Relaxed structures: amorphous Ga26Sn26Al24Zn24 oxide

A learned potential made each cell by melting and quenching, and DFT then relaxed it at 0 K.

A cell of the glass, with its volume free (Al10Ga10O60Sn10Zn10), relaxed in r2SCAN+rVV10:
100
Lattice="10.6121 0 0 0 10.6121 0 0 0 10.6121" pbc="T T T"
O 3.352 9.75 0.068
O 5.627 0.825 0.304
Al 8.645 3.396 0.425
O 3.216 6.133 0.407
O 9.624 7.709 0.428
Zn 7.623 0.475 0.458
Zn 1.007 3.587 0.737
O 10.1 2.444 0.939
O 2.95 2.999 1.007
Ga 9.833 5.944 1
O 1.772 8.029 0.95
O 1.005 0.322 1.06
Ga 5.772 2.454 1.161
O 7.603 2.272 1.476
O 8.279 4.834 1.482
O 0.816 5.291 1.722
O 6.494 6.961 1.818
Sn 2.452 9.764 1.887
Ga 10.312 1.065 2.181
Sn 2.406 6.49 2.226
Zn 9.985 8.571 2.179
O 8.94 10.369 2.164
O 3.731 8.198 2.591
Al 7.639 5.927 2.695
Al 5.489 8.108 2.699
Zn 3.476 3.285 2.837
O 5.315 2.459 2.928
O 3.871 5.243 2.888
O 9.215 6.803 2.869
O 6.211 9.69 2.882
O 0.908 9.34 3.198
O 3.274 0.239 3.411
Zn 7.261 2.789 3.521
Al 7.797 10.167 3.471
O 0.461 1.539 3.726
Zn 5.283 0.664 3.866
O 6.775 4.921 3.905
O 1.561 6.855 4.015
Ga 5.065 5.526 4.277
Zn 10.363 5.979 4.259
O 5.687 7.348 4.315
O 7.346 0.981 4.404
O 2.842 2.893 4.546
O 8.739 3.446 4.567
O 0.74 4.428 4.663
Sn 1.87 8.665 4.825
O 8.605 9.409 4.804
Al 2.874 1.184 4.935
Sn 10.475 2.721 5.151
Al 2.27 4.289 5.602
O 8.873 6.155 5.593
O 4.471 1.008 5.679
O 3.941 5.15 5.65
Ga 5.319 8.448 5.745
Ga 7.938 4.6 5.799
O 1.792 10.598 5.776
O 3.475 8.172 5.869
Al 7.966 0.082 6.013
Zn 8.969 7.946 6.019
O 0.445 8.349 6.211
O 6.325 9.87 6.203
O 9.625 1.163 6.251
O 1.462 2.81 6.547
O 6.422 4.099 6.639
O 1.869 5.548 6.884
Sn 0.2 10.257 6.97
Al 5.551 0.808 7.07
O 7.323 1.288 7.249
O 9.13 3.866 7.308
Sn 3.675 6.389 7.272
O 5.498 7.357 7.258
O 8.891 9.524 7.331
Zn 0.893 6.966 7.738
Al 8.72 2.192 7.974
O 4.945 2.097 8.345
Ga 1.361 2.713 8.343
O 9.679 6.952 8.278
O 4.887 10.168 8.251
O 4.358 4.915 8.511
O 10.372 1.753 8.634
Sn 6.131 3.822 8.574
Ga 8.983 5.257 8.609
O 2.577 7.491 8.599
Ga 5.712 8.576 8.674
O 0.546 9.562 8.823
O 7.205 5.5 9.128
O 2.186 1.227 9.168
Sn 9.216 8.691 9.301
O 7.84 2.808 9.448
O 1.703 4.069 9.48
Sn 4.059 0.707 9.65
O 7.285 8.461 9.582
Ga 0.39 0.504 9.941
O 4.875 7.698 10.027
O 9.139 10.547 10.105
O 9.768 4.66 10.162
Sn 3.52 4.388 10.255
Al 3.114 7.843 10.259
Zn 6.535 6.731 10.496
O 5.443 3.837 10.61

A cell of the glass, with its volume free (Al9Ga11O61Sn11Zn9), relaxed in r2SCAN+rVV10:
101
Lattice="10.5637 0 0 0 10.5637 0 0 0 10.5637" pbc="T T T"
O 1.224 9.015 0.006
Sn 8.925 1.035 0.27
Ga 10.005 8.203 0.258
O 0.213 6.46 0.438
O 7.12 7.687 0.426
O 8.792 9.602 0.412
O 8.088 2.962 0.544
O 5.597 4.828 0.636
Sn 3.893 3.869 0.832
O 2.785 0.544 1.035
O 0.396 3.838 0.977
Al 7.165 9.361 1.234
O 5.323 9.68 1.215
Al 6.744 6.142 1.297
O 0.026 0.963 1.433
O 7.421 0.65 1.575
O 4.954 2.242 1.569
Al 1.15 5.406 1.637
O 2.412 6.865 1.704
Ga 6.807 2.368 1.83
Sn 1.317 9.951 1.786
Ga 0.391 2.573 2.322
O 2.536 4.204 2.299
O 10.52 8.597 2.265
Sn 4.283 0.394 2.448
O 5.594 7.001 2.407
O 7.66 5.238 2.61
O 7.696 8.777 2.881
Sn 3.784 6.446 3.072
O 9.424 2.966 3.249
O 0.113 5.519 3.176
O 2.559 10.019 3.328
O 4.596 4.595 3.457
Al 9.138 4.696 3.463
Ga 9.385 8.966 3.641
O 1.549 2.172 3.663
O 6.804 2.692 3.68
Al 3.055 3.271 3.8
O 5.644 10.389 3.921
O 4.042 1.791 3.976
Sn 6.138 8.335 4.064
O 4.193 8.006 4.307
Sn 6.409 4.645 4.377
O 9.909 0.016 4.485
O 2.452 6.236 4.522
Zn 1.51 0.465 4.728
Zn 9.145 1.899 4.826
Ga 0.631 6.603 4.789
O 9.549 7.545 4.806
O 6.425 6.526 5.016
Sn 5.744 1.589 5.06
O 8.371 4.567 5.099
O 2.781 3.722 5.439
O 1.52 8.138 5.684
O 7.259 8.845 5.747
Al 3.224 7.528 5.76
O 5.499 3.561 5.882
O 7.579 1.178 6.048
Zn 8.093 6.913 5.973
Zn 8.738 10.005 6.122
O 0.236 5.378 6.192
O 10.212 2.72 6.424
Ga 1.217 3.829 6.372
O 2.02 0.161 6.581
O 5.004 0.994 6.828
O 3.844 6.214 6.824
O 4.087 8.831 6.762
Ga 9.007 4.245 6.94
Ga 3.974 4.29 6.865
Zn 6.001 8.881 7.211
Ga 1.067 9.059 7.192
Al 3.65 10.471 7.188
O 10.1 9.984 7.394
O 8.539 5.957 7.544
O 7.619 3.342 7.846
O 2.356 3.838 7.818
Zn 10.395 1.284 7.853
Sn 6.839 1.29 8.068
Zn 10.47 6.334 8.12
O 6.283 7.226 8.169
Al 4.707 6.53 8.337
O 1.471 7.546 8.288
O 4.98 4.779 8.532
O 6.386 10.001 8.726
O 10.507 4.425 8.81
O 8.703 1.159 8.898
O 3.446 10.424 8.928
O 9.427 7.771 9.118
Ga 7.766 7.089 9.213
O 0.905 1.855 9.327
Al 1.529 3.69 9.396
O 5.844 2.179 9.53
Sn 6.592 3.993 9.454
O 4.045 7.527 9.656
Ga 2.502 1.077 9.848
Zn 4.857 9.398 9.895
O 3.035 2.807 10.057
O 7.78 5.445 10.239
Sn 2.147 7.186 10.171
O 2.378 5.139 10.357
Zn 9.492 4.54 10.47

A cell of the glass, with its volume free (Al10Ga10O60Sn10Zn10), relaxed in r2SCAN+rVV10:
100
Lattice="10.5743 0 0 0 10.5743 0 0 0 10.5743" pbc="T T T"
O 9.87 0.437 0.067
O 5.796 2.411 0.074
O 4.251 0.153 0.181
O 2.286 7.869 0.316
Sn 4.16 3.737 0.376
Zn 7.248 3.884 0.443
O 5.57 8.026 0.527
O 9.583 8.478 0.556
O 9.238 5.658 0.944
Al 2.231 6.263 1.022
Al 5.375 6.317 1.244
Zn 3.619 9.098 1.204
Ga 5.644 0.918 1.267
O 8.679 2.841 1.298
O 7.466 0.129 1.724
O 5.903 4.603 1.706
Sn 10.235 4.079 1.812
Sn 9.485 10.029 1.806
O 3.715 6.115 1.883
Ga 9.41 7.163 1.885
O 1.135 5.481 2.223
O 3.739 3.218 2.279
Zn 6.428 8.815 2.387
O 4.971 10.139 2.525
O 0.613 2.509 2.688
O 0.71 10.397 2.692
O 6.089 1.963 2.843
O 5.795 7.059 2.883
O 8.232 8.171 2.942
O 2.892 8.437 3.011
Al 7.587 1.066 3.344
Ga 2.346 2.7 3.327
Ga 5.458 3.696 3.391
O 10.56 7.49 3.357
O 2.858 0.95 3.653
O 9.785 4.809 3.73
O 9.049 10.539 3.702
Sn 3.976 6.898 3.77
Ga 10.345 1.334 3.924
O 8.696 2.31 3.999
Al 0.665 5.913 3.985
Sn 1.975 9.77 4.141
Sn 4.752 0.625 4.285
O 6.969 4.436 4.393
O 4.546 5.026 4.439
O 6.67 0.101 4.57
Al 8.58 3.896 4.677
O 2.244 6.294 4.736
Sn 9.142 7.895 4.804
O 1.888 3.497 4.918
O 4.807 2.47 5.03
O 3.728 9.805 5.407
O 0.63 1.087 5.536
Ga 6.128 5.749 5.466
O 4.981 7.298 5.497
O 10.424 6.463 5.678
O 0.862 9.108 5.67
Zn 3.209 4.737 5.811
O 7.699 6.79 5.869
O 8.593 9.187 6.174
Al 7.343 10.478 6.163
O 8.929 3.723 6.377
Zn 1.47 7.325 6.373
Ga 1.654 2.454 6.493
Zn 5.868 2.777 6.625
O 7.55 1.533 6.742
Ga 4.423 8.593 6.765
O 6.241 9.338 6.913
O 5.761 4.709 7.022
Zn 9.949 5.134 7.042
Al 0.706 10.388 7.024
Al 7.452 7.984 7.216
O 2.648 3.865 7.408
O 3.001 7.449 7.398
O 2.198 0.824 7.482
Al 9.113 2.197 7.453
O 9.726 0.435 7.72
O 0.271 2.843 7.76
O 5.192 1.571 7.995
O 6.109 7.321 8.264
O 0.738 9.2 8.446
O 8.743 7.774 8.475
O 0.288 5.596 8.633
O 4.182 9.4 8.583
Ga 6.067 5.51 8.653
Sn 3.645 0.83 8.91
Zn 6.799 1.297 8.998
Zn 2.309 8.147 9.032
O 8.424 2.347 9.099
Sn 1.454 3.944 9.059
Sn 9.424 9.544 9.185
Ga 5.817 8.81 9.437
O 7.314 9.987 9.425
O 7.616 4.993 9.458
Zn 9.169 6.111 9.518
O 2.936 2.523 9.809
O 4.969 5.43 10.136
Al 9.479 2.142 10.44
O 2.454 4.93 10.482
O 0.232 3.295 10.552

A cell of the glass, with its volume free (Al9Ga11O59Sn10Zn9), relaxed in r2SCAN+rVV10:
98
Lattice="10.4707 0 0 0 10.4707 0 0 0 10.4707" pbc="T T T"
O 8.279 7.516 0.003
Ga 9.567 8.845 0.028
Ga 7.414 0.474 0.061
O 2.504 3.533 0.056
O 9.291 4.133 0.119
O 3.451 0.886 0.212
O 7.281 2.273 0.171
Al 5.952 4.031 0.321
O 4.616 5.317 0.317
Zn 4.678 9.779 0.327
Sn 0.734 4.167 0.666
O 5.395 7.967 1.089
O 0.469 8.823 1.213
Ga 8.37 3.092 1.463
Zn 1.763 7.304 1.548
O 7.959 9.833 1.477
O 4.992 3.109 1.665
Zn 7.331 7.795 1.718
O 7.099 4.481 1.759
O 1.568 5.449 1.923
O 5.395 0.214 1.962
Sn 3.822 1.521 2.148
Ga 0.775 10.143 2.412
O 2.241 2.746 2.528
O 9.93 3.728 2.545
O 8.825 6.893 2.629
O 2.612 10.333 2.655
O 7.537 2.074 2.989
Zn 2.991 4.675 2.998
Zn 4.949 7.566 3.005
Sn 7.039 0.097 3.125
O 10.364 1.036 3.146
O 3.11 7.395 3.052
Sn 6.129 3.554 3.356
Ga 9.075 5.211 3.405
O 6.492 8.4 3.631
Sn 0.781 2.669 3.906
O 4.769 4.957 3.906
O 0.741 8.828 3.864
Ga 2.607 8.897 3.919
O 4.688 1.912 4.041
Ga 9.663 7.818 4
O 8.561 9.71 4.267
O 7.617 4.653 4.417
O 10.378 6.044 4.509
O 1.905 4.166 4.708
O 6.331 0.112 5.077
Zn 9.783 0.526 5.065
O 9.683 2.532 5.212
Al 4.667 0.628 5.291
Al 7.128 8.914 5.317
O 3.443 9.756 5.254
O 8.503 7.615 5.522
O 1.802 1.572 5.647
Al 4.497 5.078 5.682
Ga 1.317 5.717 5.734
O 3.2 6.283 5.738
Zn 7.658 5.877 5.998
O 4.087 3.511 6.317
O 5.903 8.217 6.442
O 0.272 9.889 6.354
Ga 2.274 3.147 6.529
O 5.925 5.303 6.721
Ga 9.692 3.392 6.851
Sn 2.218 10.405 6.91
O 4.233 0.819 7.004
O 0.849 4.242 7.03
O 0.659 6.971 6.964
Zn 4.135 7.488 7.025
Sn 9.686 8.368 7.116
O 7.972 9.668 7.1
O 6.465 2.501 7.248
Zn 7.659 1.081 7.297
O 8.447 4.607 7.476
Al 4.667 2.414 7.656
O 2.752 8.674 7.747
O 9.344 1.911 7.886
Al 6.66 4.181 7.953
O 8.236 7.155 7.993
O 2.934 2.665 8.288
O 3.017 5.801 8.329
Sn 6.685 8.462 8.29
O 1.416 0.649 8.634
Sn 1.688 7.229 8.779
O 5.148 7.427 8.848
O 0.089 8.507 8.944
Al 10.261 1.154 9.146
O 5.176 3.475 9.068
Ga 3.573 4.46 9.387
O 6.197 10.058 9.443
O 6.989 4.968 9.54
Sn 8.808 5.777 9.463
O 9.069 0.018 9.74
Al 2.263 1.847 9.768
O 0.389 5.894 9.764
Al 4.502 6.993 10.4
O 2.842 7.646 10.435
O 0.536 2.077 10.464

A cell of the glass, with its volume free (Al10Ga10O62Sn11Zn10), relaxed in r2SCAN+rVV10:
103
Lattice="10.6114 0 0 0 10.6114 0 0 0 10.6114" pbc="T T T"
Sn 1.435 0.794 0.006
O 8.32 10.217 0.226
O 1.835 9.294 0.365
Al 4.965 3.126 0.466
O 0.953 5.053 0.476
O 8.748 6.106 0.661
O 3.457 4.083 0.796
Sn 0.883 6.983 0.846
O 6.397 4.13 0.876
Sn 10.384 3.446 1.016
O 10.326 1.301 1.228
O 4.806 9.994 1.21
O 5.164 7.115 1.482
Al 8.766 0.511 1.616
O 2.468 0.955 1.673
Zn 3.749 5.858 1.69
O 10.058 7.92 1.834
O 4.856 2.222 2.038
Sn 2.869 9.524 2.116
O 7.404 1.486 2.234
O 2.359 7.425 2.217
Al 9.114 6.359 2.326
Ga 7.135 3.356 2.424
Zn 2.983 2.937 2.543
O 8.908 3.99 2.522
Sn 5.688 0.458 2.737
O 0.925 3.232 2.688
Ga 6.08 7.591 2.945
O 0.034 5.802 3.097
Al 10.402 9.05 3.111
O 9.107 10.224 3.082
O 3.37 4.876 3.346
O 7.678 6.642 3.283
O 6.701 9.297 3.298
O 1.269 9.893 3.304
Zn 0.849 1.251 3.389
O 4.078 9.857 3.669
Zn 1.851 6.16 3.844
O 6.242 3.836 3.989
Sn 10.276 4.089 4.194
O 2.578 1.85 4.318
Al 4.827 4.89 4.318
O 5.252 6.612 4.334
Al 8.188 9.203 4.395
O 9.767 8.315 4.525
O 5.455 1.235 4.615
O 10.053 2.102 4.582
Ga 3.733 0.571 4.926
Ga 7.529 6.171 5.133
O 8.949 5.016 5.342
O 2.153 7.353 5.324
O 1.279 4.648 5.425
Al 5.87 2.724 5.536
O 7.53 7.935 5.627
Zn 2.506 3.187 5.703
O 4.37 3.916 5.722
Zn 4.056 7.44 5.668
O 7.915 10.39 5.703
Zn 0.532 8.502 5.873
Sn 9.221 1.29 6.231
O 7.491 2.443 6.274
O 0.148 10.49 6.288
O 6.53 5.235 6.383
O 3.357 0.166 6.628
O 5.161 8.639 6.672
Ga 1.722 5.966 6.807
Zn 8.359 4.298 7.098
O 0.213 7.022 7.066
Sn 7.071 9.17 7.127
O 5.167 2.159 7.16
O 3.62 6.199 7.205
O 1.832 2.147 7.346
O 9.777 2.911 7.341
Ga 1.549 0.212 7.432
Al 4.07 9.537 7.704
Sn 5.157 5.016 7.801
O 2.26 9.01 7.762
O 8.358 0.68 8.113
Zn 3.591 2.22 8.234
Sn 6.712 1.791 8.325
Ga 0.609 3.217 8.327
O 8.654 8.589 8.322
O 1.492 4.831 8.379
Al 9.759 7.114 8.423
O 5.852 10.386 8.354
O 8.821 5.668 8.489
O 6.829 3.769 8.602
O 0.356 0.159 9.049
O 3.989 3.956 9.081
O 6.078 6.127 9.263
Ga 9.218 10.128 9.307
O 3.138 0.684 9.382
Ga 2.243 8.224 9.4
O 4.178 8.843 9.405
O 0.351 7.645 9.644
Al 2.457 4.711 9.957
Sn 7.718 4.966 10.049
Ga 4.785 0.002 10.092
O 5.595 1.733 10.079
O 1.222 2.781 10.086
O 2.831 6.57 10.209
Zn 5.003 7.319 10.217
O 8.98 3.365 10.273

A cell of the glass, with its volume free (Al10Ga10O60Sn10Zn10), relaxed in r2SCAN+rVV10:
100
Lattice="10.4794 0 0 0 10.4794 0 0 0 10.4794" pbc="T T T"
O 4.587 0.794 0.275
Zn 4.596 5.553 0.342
Zn 4.052 2.657 0.431
O 10.162 6.467 0.567
Ga 6.153 0.046 0.844
O 7.742 0.94 0.779
O 2.121 2.274 0.878
O 2.74 5.666 0.974
O 8.558 3.938 1.343
O 6.096 8.691 1.258
Al 8.894 2.157 1.365
Ga 1.202 0.67 1.534
Sn 9.379 7.98 1.63
Zn 1.014 3.664 1.749
O 5.164 3.545 1.792
O 0.203 9.468 2.048
O 7.752 6.683 2.097
O 10.419 1.925 2.305
O 4.931 6.174 2.439
O 5.894 0.502 2.74
Ga 6.134 2.336 2.843
Ga 8.075 4.976 2.777
Ga 2.72 6.096 2.789
O 2.39 10.409 2.763
Sn 6.146 7.711 2.984
O 7.954 2.097 3.127
O 1.178 4.984 3.074
O 8.043 9.055 3.248
Zn 4.151 0.068 3.303
Al 4.989 4.531 3.332
Al 1.341 9.092 3.381
O 9.97 7.391 3.477
O 2.143 7.586 3.65
O 6.67 4.494 3.868
O 4.774 8.735 4.043
O 9.271 4.575 4.148
O 3.513 4.951 4.146
Sn 7.953 0.35 4.184
O 4.873 2.672 4.19
Zn 10.183 2.747 4.43
Ga 0.185 5.833 4.39
O 7.158 7.138 4.736
Al 8.784 7.98 4.699
O 1.661 2.482 4.822
O 1.023 9.704 5.053
O 9.531 1.077 5.154
Al 2.53 3.98 5.239
O 3.659 0.319 5.503
O 6.558 0.659 5.574
Zn 7.845 4.27 5.616
Al 4.062 9.029 5.637
Ga 1.85 0.863 5.69
O 1.248 5.093 5.836
O 9.896 7.036 5.83
O 8.478 9.354 5.801
Sn 5.106 2.07 6.077
Zn 1.119 7.985 6.122
O 9.508 3.467 6.524
O 2.977 7.883 6.459
O 3.653 3.441 6.554
Sn 6.457 7.001 6.596
O 5.449 8.765 6.69
Ga 9.915 10.4 6.668
O 6.564 3.23 6.829
O 7.627 5.533 7.103
Al 0.259 4.505 7.21
O 1.005 0.792 7.373
O 4.98 6.035 7.408
Sn 6.816 10.088 7.404
Zn 8.369 2.491 7.73
O 5.298 0.98 7.761
Zn 9.392 7.319 7.802
O 0.144 8.907 7.752
O 8.535 0.545 7.927
O 7.576 8.103 7.947
O 1.407 3.444 7.983
Al 3.257 3.813 8.274
Sn 3.532 7.292 8.346
Ga 6.408 4.567 8.386
O 10.143 5.674 8.428
O 3.232 9.592 8.543
O 2.654 5.48 8.666
Al 1.487 9.368 8.908
O 3.179 2.057 8.962
Al 4.181 0.509 9.053
O 7.845 3.609 9.17
Sn 1.134 2.107 9.432
O 4.804 4.084 9.363
O 6.236 9.801 9.378
O 1.809 7.707 9.47
O 4.845 7.254 9.841
Zn 8.928 0.137 9.882
O 7.267 5.974 9.861
Sn 6.765 7.908 9.938
O 1.102 0.103 10.132
O 9.743 1.918 10.138
Sn 9.061 4.933 10.083
Ga 1.388 5.946 10.112
O 0.531 4.191 10.379
O 8.62 8.748 10.43
